Relaxed structures: AgMg(110) on Al-ended Nb2AlC(0001) (211 MAX structure)

The metal film is strained to fit the substrate, and the learned potential PET-MAD placed it. DFT then relaxed the substrate's upper half and the film's two nearest planes, with the rest of the film rigid.

The substrate's slab alone (22 Al, 22 C and 44 Nb atoms), relaxed in r2SCAN+rVV10:
88
Lattice="-7.7474 -2.6838 0 3.099 -10.7351 0 0 0 32.093" pbc="T T F"
Nb -4.647 -11.628 5.5
Nb -1.548 -11.628 5.5
Nb -3.098 -8.944 5.5
Nb 0.001 -8.944 5.5
Nb -4.647 -6.26 5.5
Nb -1.548 -6.26 5.5
Nb 1.551 -6.26 5.5
Nb -6.196 -3.577 5.5
Nb -3.098 -3.577 5.5
Nb 0.001 -3.577 5.5
Nb -1.548 -0.893 5.5
C -4.647 -13.417 6.677
C -3.098 -10.733 6.677
C 0.001 -10.733 6.677
C -4.647 -8.05 6.677
C -1.548 -8.05 6.677
C 1.551 -8.05 6.677
C -6.197 -5.366 6.677
C -3.098 -5.366 6.677
C 0.001 -5.366 6.677
C -4.647 -2.682 6.677
C -1.548 -2.682 6.677
Nb -3.098 -12.523 7.939
Nb -4.648 -9.839 7.939
Nb -1.549 -9.839 7.939
Nb 1.55 -9.839 7.939
Nb -6.197 -7.155 7.939
Nb -3.099 -7.155 7.939
Nb 0 -7.155 7.939
Nb -4.648 -4.471 7.939
Nb -1.549 -4.471 7.939
Nb -3.098 -1.787 7.939
Nb 0 -1.787 7.939
Al -4.648 -11.63 10.19
Al -1.549 -11.63 10.19
Al -3.099 -8.946 10.19
Al 0 -8.946 10.19
Al -4.648 -6.262 10.19
Al -1.549 -6.262 10.19
Al 1.55 -6.262 10.19
Al -6.198 -3.578 10.19
Al -3.099 -3.578 10.19
Al 0 -3.578 10.19
Al -1.549 -0.895 10.19
Nb -3.099 -12.524 12.423
Nb -4.648 -9.841 12.423
Nb -1.549 -9.841 12.423
Nb 1.55 -9.841 12.423
Nb -6.198 -7.157 12.423
Nb -3.099 -7.157 12.423
Nb 0 -7.157 12.423
Nb -4.648 -4.473 12.423
Nb -1.549 -4.473 12.423
Nb -3.099 -1.789 12.423
Nb 0 -1.789 12.423
C -3.098 -10.736 13.669
C 0.001 -10.736 13.669
C -4.647 -8.052 13.669
C -1.548 -8.052 13.669
C 1.551 -8.052 13.669
C -6.197 -5.368 13.669
C -3.098 -5.368 13.669
C 0.001 -5.368 13.669
C -7.746 -2.684 13.669
C -4.647 -2.684 13.669
C -1.548 -2.684 13.669
Nb -4.646 -11.631 14.922
Nb -1.547 -11.631 14.922
Nb -3.096 -8.947 14.922
Nb 0.003 -8.947 14.922
Nb -4.646 -6.263 14.922
Nb -1.547 -6.263 14.922
Nb 1.552 -6.263 14.922
Nb -6.195 -3.58 14.922
Nb -3.096 -3.58 14.922
Nb 0.003 -3.58 14.922
Nb -1.547 -0.896 14.922
Al -3.099 -12.525 17.129
Al -4.648 -9.841 17.129
Al -1.549 -9.841 17.129
Al 1.55 -9.841 17.129
Al -6.198 -7.157 17.129
Al -3.099 -7.157 17.129
Al 0 -7.157 17.129
Al -4.648 -4.473 17.129
Al -1.549 -4.473 17.129
Al -3.099 -1.789 17.129
Al 0 -1.789 17.129

The strained film alone (24 Ag and 24 Mg atoms), relaxed in r2SCAN+rVV10:
48
Lattice="-7.7474 -2.6838 0 3.099 -10.7351 0 0 0 32.093" pbc="T T F"
Mg 0.402 -10.636 19.314
Mg -2.697 -9.741 19.314
Mg -5.796 -8.846 19.314
Mg -1.147 -5.268 19.314
Mg -4.246 -4.374 19.314
Mg -7.345 -3.479 19.314
Ag -1.922 -12.425 19.491
Ag -5.021 -11.53 19.492
Ag -0.373 -7.952 19.492
Ag -3.472 -7.057 19.491
Ag -6.571 -6.163 19.491
Ag -1.922 -2.584 19.492
Mg -3.473 -11.982 21.747
Ag 1.95 -11.087 21.696
Ag -1.149 -10.193 21.696
Ag -4.248 -9.298 21.696
Mg 1.176 -8.403 21.747
Mg -1.923 -7.509 21.747
Mg -5.022 -6.614 21.747
Ag 0.401 -5.72 21.696
Ag -2.698 -4.825 21.696
Ag -5.797 -3.931 21.696
Mg -0.374 -3.036 21.747
Mg -3.473 -2.141 21.747
Ag -1.923 -12.429 24.046
Ag -5.022 -11.534 24.046
Mg 0.402 -10.639 24.046
Mg -2.697 -9.745 24.046
Mg -5.796 -8.85 24.046
Ag -0.373 -7.956 24.046
Ag -3.472 -7.061 24.046
Ag -6.571 -6.166 24.046
Mg -1.148 -5.272 24.046
Mg -4.247 -4.377 24.046
Mg -7.346 -3.482 24.046
Ag -1.923 -2.588 24.046
Mg -3.472 -11.981 26.371
Ag 1.951 -11.087 26.371
Ag -1.148 -10.192 26.371
Ag -4.247 -9.297 26.371
Mg 1.176 -8.403 26.371
Mg -1.923 -7.508 26.371
Mg -5.022 -6.614 26.371
Ag 0.402 -5.719 26.371
Ag -2.697 -4.824 26.371
Ag -5.796 -3.93 26.371
Mg -0.373 -3.035 26.371
Mg -3.472 -2.141 26.371
